Relaxed structures from a DFT study of interstitial H near the interface of amorphous HfO2 on amorphous In3GaZn2O8

They can include metastable forms and reference structures, such as a clean host or a free molecule. Learned potentials proposed many of the starting structures, and made any amorphous part.

A periodic cell (Ga10HHf40In30O160Zn20, charge -1), relaxed in r2SCAN:
261
Lattice="11 0 0 0 11 0 0 0 26.6804" pbc="T T T"
O 4.317 5.706 0.313
In 1.718 9.248 0.286
O 5.053 10.968 0.49
Ga 0.815 4.069 0.738
O 3.471 8.235 0.709
In 9.598 1.818 0.949
O 10.473 5.364 0.87
Zn 5.037 1.844 1.065
O 0.413 7.74 1.107
O 6.961 5.277 1.42
Zn 6.891 7.38 1.42
O 8.843 7.32 1.545
O 7.406 9.633 1.462
In 9.612 9.364 1.802
O 0.527 2.603 1.882
O 0.697 10.173 1.912
O 1.914 5.016 2.003
In 4.832 9.49 1.972
In 1.805 0.947 2.116
In 3.651 6.466 2.107
Zn 7.223 0.367 2.33
In 8.854 5.253 2.312
O 3.529 2.153 2.384
Ga 0.73 6.443 2.416
O 9.229 0.38 2.47
O 6.362 2.219 2.519
Zn 5.914 4.085 2.489
O 9.088 3.185 2.727
O 5.376 7.584 2.743
O 3.122 10.395 2.964
Zn 2.999 3.763 3.339
O 2.122 7.31 3.304
O 4.565 4.992 3.48
O 5.787 10.657 3.551
O 10.503 5.854 3.654
Zn 4.302 0.887 3.771
In 1.557 9.216 3.781
Zn 7.734 2.404 3.945
O 10.274 9.048 3.889
In 10.932 3.429 3.957
O 0.695 1.289 4.196
O 7.863 5.613 4.208
In 9.971 0.101 4.523
In 5.755 6.567 4.658
In 9.238 7.354 4.692
O 8.017 0.669 4.932
O 1.825 3.812 4.877
O 7.268 8.061 4.927
O 3.538 1.415 5.41
In 6.651 9.924 5.355
O 7.019 3.082 5.638
O 9.751 3.668 5.65
O 3.865 6.884 5.749
Ga 8.049 4.648 5.829
O 1.882 9.162 5.847
In 1.556 1.461 6.161
In 2.59 5.251 6.211
O 6.282 5.463 6.35
O 4.748 9.726 6.39
O 10.746 0.132 6.517
O 9.877 8.021 6.559
Ga 3.413 8.434 6.608
Ga 4.247 0.464 6.818
Zn 5.457 3.576 6.815
In 7.634 1.449 6.923
Zn 0.313 9.244 6.969
O 7.489 10.379 7.231
O 5.567 1.576 7.419
O 8.768 5.388 7.421
O 0.969 5.588 7.429
O 3.768 4.155 7.489
In 10.511 4.042 7.666
O 2.719 0.473 7.825
O 0.826 2.372 7.942
Ga 9.096 7.137 7.92
O 9.043 2.346 8.109
Zn 6.447 6.044 8.142
O 2.978 8.124 8.44
In 10.332 0.621 8.554
O 6.341 4.066 8.786
O 7.503 7.613 8.764
O 0.537 9.777 8.889
Zn 1.342 6.681 8.969
In 7.033 9.751 9.124
O 10.346 7.053 9.277
Zn 5.389 1.33 9.398
Zn 2.113 2.104 9.358
In 2.645 10.038 9.391
In 4.339 4.463 9.505
O 4.876 10.416 9.652
O 7.247 1.155 9.76
In 7.996 3.338 9.769
O 10.01 4.277 9.814
O 5.312 6.414 9.763
O 9.085 10.042 9.759
O 3.991 2.474 9.935
O 2.667 5.628 10.16
Ga 10.525 8.803 10.272
O 10.413 1.241 10.524
In 3.674 7.442 10.492
O 2.278 0.546 10.741
O 1.276 7.843 10.731
Ga 9.773 5.946 10.785
In 6.973 7.119 11.01
O 1.633 3.031 11.184
O 7.969 5.302 11.175
O 6.595 9.154 11.169
In 8.537 0.564 11.277
O 9.142 7.688 11.36
In 10.593 3.062 11.604
O 3.455 9.14 11.64
Ga 5.077 10.148 11.608
Zn 0.736 0.392 11.845
O 8.455 2.719 11.811
In 3.506 1.943 11.951
In 2.016 4.881 12.046
O 10.874 9.671 12.077
O 4.015 4.074 12.17
O 10.84 5.263 12.193
O 5.413 0.941 12.305
O 5.364 6.835 12.517
In 1.456 8.336 12.764
Zn 8.185 4.346 12.876
H 6.048 3.237 13.122
In 9.193 8.8 13.134
O 8.098 10.703 13.085
O 10.795 1.514 13.157
Ga 4.84 5.265 13.232
O 2.389 6.482 13.429
O 2.583 0.996 13.591
O 6.339 4.026 13.608
O 5.175 9.854 13.669
O 1.211 3.917 13.944
O 10.764 7.55 13.916
Zn 5.866 8.053 13.975
O 7.732 7.749 14.095
Hf 6.362 0.387 14.232
O 9.206 4.695 14.423
Hf 0.077 5.643 14.402
Zn 3.361 10.378 14.36
Zn 9.749 0.721 14.674
Hf 1.158 2.054 14.69
O 2.249 8.777 14.73
O 4.393 5.321 15.018
O 5.237 1.97 15.076
O 8.062 0.434 15.438
Hf 3.119 7.001 15.411
O 0.446 10.951 15.395
Zn 8.344 6.742 15.556
O 10.396 2.442 15.661
O 4.898 7.979 15.675
Hf 5.792 3.903 15.81
O 1.537 5.843 15.949
O 2.463 2.415 16.219
O 5.799 10.762 16.162
O 6.98 5.446 16.325
O 10.047 5.987 16.271
O 3.083 10.758 16.307
O 7.487 2.829 16.362
Hf 9.254 3.909 16.418
Hf 1.334 9.753 16.669
Hf 4.325 1.222 16.841
O 7.639 7.938 17.053
Hf 5.808 8.94 17.202
Hf 7.792 0.947 17.345
O 4.678 3.431 17.338
O 2.502 7.845 17.322
O 10.796 8.311 17.387
O 0.111 4.103 17.608
Hf 0.646 6.443 17.71
O 9.478 10.697 17.676
Hf 1.985 3.328 17.915
O 8.62 4.667 18.203
O 5.933 1.29 18.303
O 9.223 2.087 18.274
Hf 7.085 6.036 18.323
Hf 9.031 8.822 18.342
O 5.298 7.392 18.418
O 4.487 9.906 18.521
O 7.217 10.041 18.509
O 1.28 10.678 18.478
O 3.358 1.898 18.66
O 2.183 5.169 18.747
O 0.886 2.133 19.127
Hf 10.477 0.564 19.251
O 5.974 4.828 19.304
Hf 10.036 3.678 19.445
Hf 3.587 8.152 19.364
Hf 5.241 3.011 19.457
O 10.667 5.867 19.512
O 8.337 7.192 19.487
O 1.466 7.707 19.733
O 9.998 9.487 20.006
Hf 5.893 10.701 20.038
Hf 2.497 0.675 20.081
O 6.828 2.456 20.501
O 4.514 1.043 20.714
O 9.821 1.939 20.72
O 8.689 4.504 20.713
Hf 1.516 5.771 20.662
O 3.614 6.591 20.659
O 2.714 9.702 20.717
O 5.088 9.044 20.909
O 0.638 0.175 21.01
O 0.471 3.991 21.041
O 4.274 3.697 21.126
Hf 9.283 6.341 21.152
Hf 0.697 9.07 21.198
O 7.34 10.662 21.369
O 2.292 1.926 21.703
O 0.092 6.974 21.884
Hf 7.494 3.487 22.011
Hf 0.312 2.135 22.103
O 8.025 7.61 22.086
Hf 4.391 5.499 22.22
O 6.401 5.197 22.373
O 2.253 5.633 22.54
Hf 3.906 9.123 22.592
Hf 4.142 2.148 22.651
Hf 8.209 9.527 22.657
O 1.962 8.556 22.809
O 10.225 9.39 22.789
O 4.17 0.028 23.097
O 8.84 5.344 23.065
O 6.181 2.351 23.233
O 8.902 2.599 23.272
O 4.812 7.354 23.259
O 4.028 4.048 23.608
O 0.596 0.665 23.726
O 0.442 3.245 23.809
Hf 7.245 6.586 23.806
Hf 1.341 6.867 23.839
O 7.267 8.649 24.245
O 8.617 10.916 24.231
O 3.215 1.842 24.55
Hf 9.725 4.188 24.545
Hf 7.514 1.687 24.675
Hf 10.5 10.232 24.701
O 3.761 9.177 24.831
O 6.122 0.175 24.898
O 10.92 5.896 24.885
O 5.746 5.77 24.99
O 2.797 6.289 25.035
O 0.583 8.488 25.234
Hf 4.109 0.104 25.253
Hf 1.17 1.862 25.292
O 8.023 3.505 25.466
O 8.398 6.259 25.468
Hf 3.849 4.279 25.585
Hf 4.478 7.36 25.599
Hf 7.265 9.882 26.076
O 10.825 0.539 26.202
O 10.58 3.09 26.169
O 9.274 9.134 26.196
O 5.284 3.102 26.316
O 2.146 3.508 26.267
Zn 6.733 4.654 26.306
Hf 10.021 7.101 26.346
O 2.366 0.286 26.459
O 6.052 8.253 26.525
O 7.917 0.947 26.612

A periodic cell (Ga10HHf40In30O160Zn20, charge -1), relaxed in r2SCAN:
261
Lattice="11 0 0 0 11 0 0 0 26.6804" pbc="T T T"
O 4.313 5.705 0.314
In 1.713 9.247 0.283
O 5.05 10.968 0.488
Ga 0.81 4.067 0.739
O 3.463 8.233 0.709
In 9.592 1.818 0.944
O 10.473 5.366 0.877
Zn 5.029 1.843 1.06
O 0.404 7.742 1.108
O 6.956 5.272 1.418
Zn 6.884 7.375 1.417
O 8.836 7.315 1.546
O 7.406 9.63 1.46
In 9.606 9.36 1.802
O 0.518 2.601 1.88
O 0.69 10.174 1.911
O 1.907 5.009 2.011
In 4.827 9.485 1.966
In 1.803 0.947 2.103
In 3.642 6.462 2.105
Zn 7.218 0.366 2.319
In 8.847 5.25 2.311
O 3.522 2.158 2.377
Ga 0.721 6.439 2.413
O 9.224 0.38 2.466
O 6.35 2.213 2.521
Zn 5.904 4.079 2.478
O 9.078 3.18 2.728
O 5.369 7.579 2.742
O 3.119 10.397 2.956
O 2.114 7.309 3.298
Zn 2.992 3.758 3.352
O 4.558 4.986 3.474
O 5.785 10.65 3.542
O 10.499 5.847 3.657
Zn 4.306 0.889 3.756
In 1.551 9.218 3.766
Zn 7.724 2.396 3.945
O 10.265 9.044 3.891
In 10.925 3.428 3.954
O 0.696 1.289 4.188
O 7.859 5.603 4.207
In 9.97 0.104 4.515
In 5.748 6.554 4.65
In 9.233 7.347 4.696
O 8.013 0.658 4.928
O 1.817 3.797 4.896
O 7.261 8.046 4.931
In 6.648 9.914 5.345
O 3.55 1.438 5.393
O 7.012 3.064 5.644
O 9.742 3.649 5.651
O 3.857 6.87 5.745
Ga 8.041 4.632 5.825
O 1.873 9.159 5.827
In 1.56 1.492 6.147
In 2.583 5.242 6.235
O 6.266 5.437 6.335
O 4.737 9.725 6.363
O 10.743 0.141 6.507
O 9.875 8.004 6.568
Ga 3.404 8.43 6.584
Ga 4.246 0.465 6.791
Zn 5.446 3.557 6.83
In 7.633 1.431 6.922
Zn 0.302 9.247 6.944
O 7.485 10.36 7.225
O 5.567 1.559 7.423
O 8.756 5.377 7.417
O 0.942 5.579 7.43
O 3.764 4.152 7.512
In 10.489 4.028 7.675
O 2.713 0.483 7.789
O 0.822 2.371 7.949
Ga 9.092 7.118 7.927
O 9.027 2.335 8.123
Zn 6.418 6.028 8.115
O 2.96 8.129 8.411
In 10.341 0.626 8.544
O 7.486 7.595 8.749
O 6.336 4.063 8.804
O 0.532 9.775 8.861
Zn 1.299 6.638 8.989
In 7.032 9.748 9.125
O 10.312 7.044 9.318
In 2.635 10.05 9.338
Zn 5.384 1.289 9.4
Zn 2.107 2.102 9.375
In 4.331 4.444 9.543
O 4.85 10.371 9.643
O 5.268 6.415 9.719
O 7.243 1.097 9.761
In 7.98 3.321 9.79
O 9.985 4.271 9.827
O 9.091 10.011 9.765
O 3.993 2.444 9.919
O 2.641 5.617 10.158
Ga 10.545 8.8 10.25
In 3.628 7.454 10.44
O 10.435 1.227 10.518
O 2.31 0.52 10.737
O 1.29 7.858 10.71
Ga 9.735 5.921 10.833
In 6.937 7.081 10.922
O 1.645 3.014 11.199
O 7.946 5.271 11.242
O 6.582 9.118 11.158
In 8.559 0.532 11.275
O 9.088 7.659 11.411
In 10.602 3.059 11.609
Ga 5.067 10.111 11.601
O 3.481 9.07 11.719
Zn 0.77 0.403 11.842
O 8.48 2.659 11.796
In 3.559 1.948 11.954
O 10.899 9.67 12.04
O 4.041 4.087 12.102
In 2.046 4.869 12.066
O 10.857 5.26 12.195
O 5.408 0.878 12.273
O 5.409 6.771 12.512
In 1.461 8.345 12.764
Zn 8.095 4.169 12.946
In 9.231 8.838 13.113
O 8.104 10.628 13.08
O 10.803 1.497 13.158
Ga 5.008 5.128 13.218
O 2.221 6.465 13.475
H 7.752 6.783 13.454
O 2.603 0.989 13.576
O 5.213 9.853 13.705
O 6.419 4.133 13.808
O 10.701 7.588 13.944
Zn 5.705 8.011 13.941
O 1.215 3.903 13.95
O 7.7 7.541 14.059
Hf 6.344 0.443 14.227
O 9.247 4.676 14.424
Hf 0.104 5.657 14.39
Zn 3.373 10.371 14.36
Zn 9.779 0.71 14.697
Hf 1.182 2.044 14.68
O 2.269 8.764 14.723
O 4.33 5.321 14.969
O 5.203 1.96 15.095
O 8.058 0.5 15.396
Hf 3.111 6.955 15.404
O 0.461 10.916 15.379
O 10.431 2.409 15.678
Zn 8.364 6.699 15.721
O 4.893 7.97 15.689
Hf 5.816 3.937 15.771
O 1.539 5.821 15.978
O 2.456 2.396 16.226
O 5.836 10.781 16.174
O 10.075 5.98 16.278
O 3.104 10.749 16.304
O 7.496 2.863 16.374
Hf 9.299 3.884 16.416
O 6.896 5.523 16.403
Hf 1.361 9.743 16.668
Hf 4.325 1.241 16.844
O 7.662 8.034 16.98
Hf 5.799 8.963 17.202
Hf 7.779 0.965 17.326
O 4.652 3.44 17.346
O 2.508 7.837 17.33
O 10.8 8.318 17.391
O 0.122 4.102 17.621
Hf 0.659 6.455 17.73
O 9.465 10.718 17.657
Hf 2.006 3.337 17.913
O 8.62 4.681 18.184
O 5.931 1.3 18.302
O 9.224 2.102 18.261
Hf 9.034 8.844 18.338
Hf 7.05 6.026 18.381
O 5.322 7.41 18.439
O 4.483 9.915 18.527
O 7.213 10.05 18.526
O 1.279 10.683 18.471
O 3.351 1.899 18.672
O 2.184 5.177 18.766
O 0.891 2.142 19.13
Hf 10.477 0.581 19.234
Hf 5.218 3.005 19.449
Hf 10.028 3.692 19.44
O 5.964 4.827 19.377
Hf 3.588 8.16 19.371
O 10.662 5.875 19.517
O 8.337 7.214 19.472
O 1.46 7.711 19.735
O 9.998 9.509 19.998
Hf 5.896 10.714 20.045
Hf 2.488 0.68 20.084
O 6.815 2.439 20.494
O 4.505 1.051 20.717
O 9.81 1.949 20.709
O 8.668 4.521 20.7
Hf 1.511 5.774 20.671
O 3.612 6.604 20.668
O 2.707 9.704 20.718
O 5.085 9.056 20.915
O 0.628 0.184 21.006
O 0.455 4 21.049
O 4.256 3.695 21.13
Hf 9.279 6.351 21.149
Hf 0.691 9.079 21.196
O 7.33 10.673 21.388
O 2.281 1.929 21.709
O 0.087 6.981 21.887
Hf 7.484 3.477 21.993
Hf 0.299 2.139 22.098
O 8.01 7.612 22.079
Hf 4.39 5.496 22.216
O 6.399 5.19 22.381
O 2.251 5.636 22.545
Hf 3.901 9.123 22.593
Hf 4.132 2.15 22.65
Hf 8.2 9.526 22.661
O 1.955 8.56 22.81
O 10.216 9.392 22.787
O 4.159 0.03 23.098
O 8.847 5.356 23.06
O 6.175 2.351 23.229
O 8.896 2.601 23.26
O 4.808 7.354 23.263
O 4.024 4.051 23.611
O 0.587 0.667 23.724
O 0.434 3.246 23.808
Hf 7.242 6.581 23.803
Hf 1.337 6.871 23.84
O 7.265 8.643 24.25
O 8.61 10.915 24.235
Hf 9.718 4.192 24.538
O 3.208 1.844 24.553
Hf 7.508 1.687 24.667
Hf 10.495 10.233 24.699
O 3.755 9.178 24.832
O 6.116 0.174 24.895
O 10.917 5.897 24.888
O 5.744 5.773 24.993
O 2.79 6.292 25.041
O 0.578 8.49 25.234
Hf 4.103 0.105 25.252
Hf 1.162 1.866 25.287
O 8.018 3.503 25.459
O 8.395 6.25 25.468
Hf 3.843 4.28 25.586
Hf 4.474 7.36 25.596
Hf 7.26 9.883 26.075
O 10.819 0.541 26.2
O 10.573 3.095 26.168
O 9.27 9.132 26.196
O 5.28 3.104 26.316
O 2.139 3.508 26.268
Zn 6.732 4.652 26.302
Hf 10.015 7.1 26.346
O 2.36 0.287 26.463
O 6.042 8.258 26.53
O 7.907 0.95 26.611

A periodic cell (Ga10HHf40In30O160Zn20, charge +1), relaxed in r2SCAN:
261
Lattice="11 0 0 0 11 0 0 0 26.6804" pbc="T T T"
O 4.35 5.734 0.329
In 1.727 9.246 0.268
O 5.073 0.004 0.514
Ga 0.838 4.08 0.743
O 3.476 8.254 0.726
O 10.509 5.389 0.91
In 9.63 1.828 0.953
Zn 5.067 1.873 1.072
O 0.407 7.78 1.13
O 7.001 5.296 1.429
Zn 6.908 7.385 1.422
O 7.419 9.647 1.479
O 8.856 7.337 1.59
In 9.616 9.386 1.795
O 0.583 2.608 1.913
O 0.702 10.206 1.909
In 1.879 0.947 1.979
O 1.943 5.047 1.981
In 4.866 9.499 1.956
In 3.659 6.5 2.11
Zn 7.218 0.415 2.256
In 8.883 5.257 2.332
O 3.568 2.155 2.402
Ga 0.733 6.449 2.407
O 9.232 0.402 2.482
O 6.415 2.266 2.507
Zn 5.921 4.113 2.455
O 9.138 3.192 2.758
O 5.388 7.602 2.761
O 3.131 10.404 2.932
Zn 3.019 3.79 3.278
O 2.117 7.326 3.306
O 4.595 5.01 3.471
O 5.79 10.703 3.536
O 10.511 5.902 3.667
In 1.546 9.24 3.711
Zn 4.255 0.861 3.805
Zn 7.75 2.413 3.95
O 10.271 9.079 3.893
In 10.98 3.385 3.972
O 7.893 5.618 4.233
O 0.676 1.275 4.257
In 9.946 0.112 4.517
In 5.776 6.572 4.652
In 9.242 7.367 4.661
O 1.847 3.915 4.781
O 8.011 0.682 4.946
O 7.287 8.085 4.892
In 6.641 9.938 5.311
O 3.495 1.345 5.457
O 9.794 3.66 5.647
O 7.058 3.086 5.656
O 3.846 6.896 5.68
Ga 8.092 4.645 5.844
O 1.862 9.269 5.773
In 1.535 1.201 6.206
In 2.59 5.265 6.171
O 6.311 5.491 6.349
O 4.749 9.702 6.338
O 10.676 0.037 6.528
O 9.914 7.927 6.545
Ga 3.37 8.448 6.533
Zn 5.488 3.576 6.781
Ga 4.255 0.414 6.862
In 7.628 1.431 6.951
Zn 0.324 9.169 6.971
O 7.467 10.356 7.197
O 5.559 1.569 7.4
O 3.798 4.166 7.414
O 8.802 5.316 7.454
O 1.029 5.515 7.479
In 10.564 3.979 7.667
O 2.731 0.332 7.874
O 0.839 2.265 7.915
Ga 9.148 7.06 7.929
O 9.072 2.316 8.092
Zn 6.421 6.051 8.15
O 2.889 8.062 8.291
In 10.316 0.562 8.568
O 7.543 7.57 8.743
O 6.344 4.054 8.758
O 0.522 9.726 8.875
Zn 1.476 6.689 8.97
In 7.026 9.7 9.08
Zn 2.147 1.95 9.294
O 10.408 7.006 9.281
Zn 5.394 1.325 9.402
In 4.331 4.453 9.417
In 2.668 9.818 9.463
O 4.934 10.394 9.591
O 7.262 1.174 9.697
In 8.012 3.344 9.75
O 9.069 10.019 9.729
O 10.047 4.223 9.807
O 5.295 6.409 9.787
O 3.97 2.466 9.91
O 2.712 5.549 10.234
Ga 10.519 8.766 10.246
O 10.393 1.208 10.526
O 2.236 0.449 10.682
O 1.367 7.869 10.71
Ga 9.791 5.893 10.773
In 7.024 7.087 10.977
In 3.766 7.217 10.985
O 7.992 5.261 11.142
O 6.648 9.128 11.139
O 1.655 2.949 11.239
In 8.492 0.552 11.25
O 9.169 7.652 11.336
In 10.564 3.021 11.616
O 3.515 9.164 11.571
Ga 5.14 10.133 11.56
Zn 0.708 0.36 11.836
O 8.436 2.698 11.791
In 3.444 1.782 11.887
In 1.983 4.789 12.078
O 10.875 9.626 12.051
O 5.398 0.92 12.214
O 4.234 3.966 12.237
O 10.852 5.216 12.18
H 5.09 3.543 12.485
O 5.428 6.887 12.499
In 1.441 8.284 12.753
Zn 7.957 4.256 12.904
O 2.823 6.463 13.091
In 9.201 8.787 13.107
O 8.098 10.691 13.059
O 10.8 1.497 13.155
Ga 4.788 5.42 13.394
O 2.559 0.939 13.575
O 5.2 9.886 13.649
O 6.252 4.273 13.753
O 10.793 7.462 13.834
O 1.235 3.932 13.959
Zn 5.929 8.125 13.981
O 7.77 7.737 14.083
Hf 6.361 0.435 14.231
O 9.149 4.593 14.402
Hf 10.95 5.56 14.393
Zn 3.383 10.352 14.362
O 2.276 8.721 14.641
Zn 9.753 0.72 14.675
Hf 1.162 2.026 14.7
O 5.199 1.953 15.064
O 4.277 5.359 15.162
O 8.066 0.434 15.417
O 0.459 10.946 15.391
Hf 3.145 7.07 15.513
Zn 8.268 6.725 15.579
O 10.415 2.444 15.652
O 4.942 8.027 15.663
Hf 5.801 3.915 15.758
O 1.466 5.954 15.824
O 2.449 2.378 16.224
O 5.827 10.78 16.165
O 9.976 5.954 16.253
O 3.091 10.72 16.295
O 7.46 2.808 16.356
Hf 9.219 3.87 16.436
O 6.956 5.45 16.383
Hf 1.326 9.775 16.712
Hf 4.331 1.22 16.845
O 7.646 7.956 17.061
Hf 5.826 8.964 17.226
Hf 7.788 0.934 17.338
O 4.649 3.407 17.33
O 2.527 7.875 17.325
O 10.803 8.291 17.383
O 0.129 4.128 17.582
Hf 0.606 6.394 17.66
O 9.49 10.7 17.671
Hf 2.015 3.327 17.912
O 9.229 2.103 18.244
O 8.62 4.665 18.219
O 5.936 1.29 18.31
Hf 7.073 6.039 18.354
O 5.303 7.407 18.425
Hf 9.046 8.822 18.35
O 4.499 9.929 18.534
O 7.231 10.054 18.525
O 1.278 10.696 18.487
O 3.354 1.889 18.672
O 2.173 5.202 18.701
O 0.881 2.159 19.123
Hf 10.472 0.585 19.253
O 5.968 4.829 19.335
Hf 5.234 3.013 19.443
Hf 10.048 3.698 19.44
Hf 3.614 8.178 19.404
O 10.673 5.888 19.505
O 8.342 7.204 19.499
O 1.497 7.743 19.765
O 10.011 9.503 20.009
Hf 2.498 0.696 20.108
Hf 5.902 10.729 20.051
O 6.823 2.441 20.499
Hf 1.531 5.8 20.646
O 4.512 1.057 20.732
O 9.813 1.966 20.711
O 8.708 4.517 20.731
O 3.632 6.582 20.651
O 2.718 9.735 20.749
O 5.083 9.056 20.916
O 0.629 0.205 21.015
O 0.483 4.011 21.039
O 4.282 3.701 21.136
Hf 9.293 6.359 21.156
Hf 0.704 9.09 21.21
O 7.337 10.672 21.394
O 2.292 1.945 21.726
O 0.104 6.99 21.886
Hf 7.494 3.481 21.994
Hf 0.306 2.162 22.096
O 8.028 7.624 22.099
Hf 4.404 5.502 22.218
O 6.417 5.202 22.384
O 2.264 5.649 22.535
Hf 3.909 9.144 22.609
Hf 4.15 2.163 22.658
Hf 8.208 9.536 22.677
O 1.967 8.572 22.831
O 10.223 9.405 22.805
O 4.195 0.044 23.119
O 8.864 5.376 23.087
O 6.193 2.363 23.252
O 8.907 2.616 23.278
O 4.807 7.372 23.275
O 4.037 4.061 23.623
O 0.6 0.681 23.73
O 0.444 3.263 23.821
Hf 7.262 6.59 23.809
Hf 1.354 6.87 23.835
O 7.273 8.652 24.273
O 8.619 10.926 24.262
Hf 9.729 4.21 24.549
O 3.218 1.846 24.564
Hf 7.526 1.709 24.685
Hf 10.511 10.252 24.701
O 6.137 0.192 24.923
O 10.935 5.911 24.91
O 3.755 9.202 24.86
O 5.76 5.791 24.998
O 2.807 6.303 25.055
O 0.588 8.504 25.245
Hf 4.13 0.126 25.265
Hf 1.178 1.896 25.274
O 8.051 3.511 25.496
O 8.406 6.266 25.499
Hf 3.866 4.308 25.597
Hf 4.491 7.378 25.594
Hf 7.282 9.891 26.082
O 10.85 0.566 26.212
O 10.604 3.121 26.2
O 9.291 9.15 26.222
O 5.305 3.137 26.339
O 2.176 3.508 26.288
Zn 6.763 4.686 26.305
Hf 10.033 7.113 26.358
O 2.389 0.308 26.51
O 6.043 8.287 26.564
O 7.928 0.962 26.65
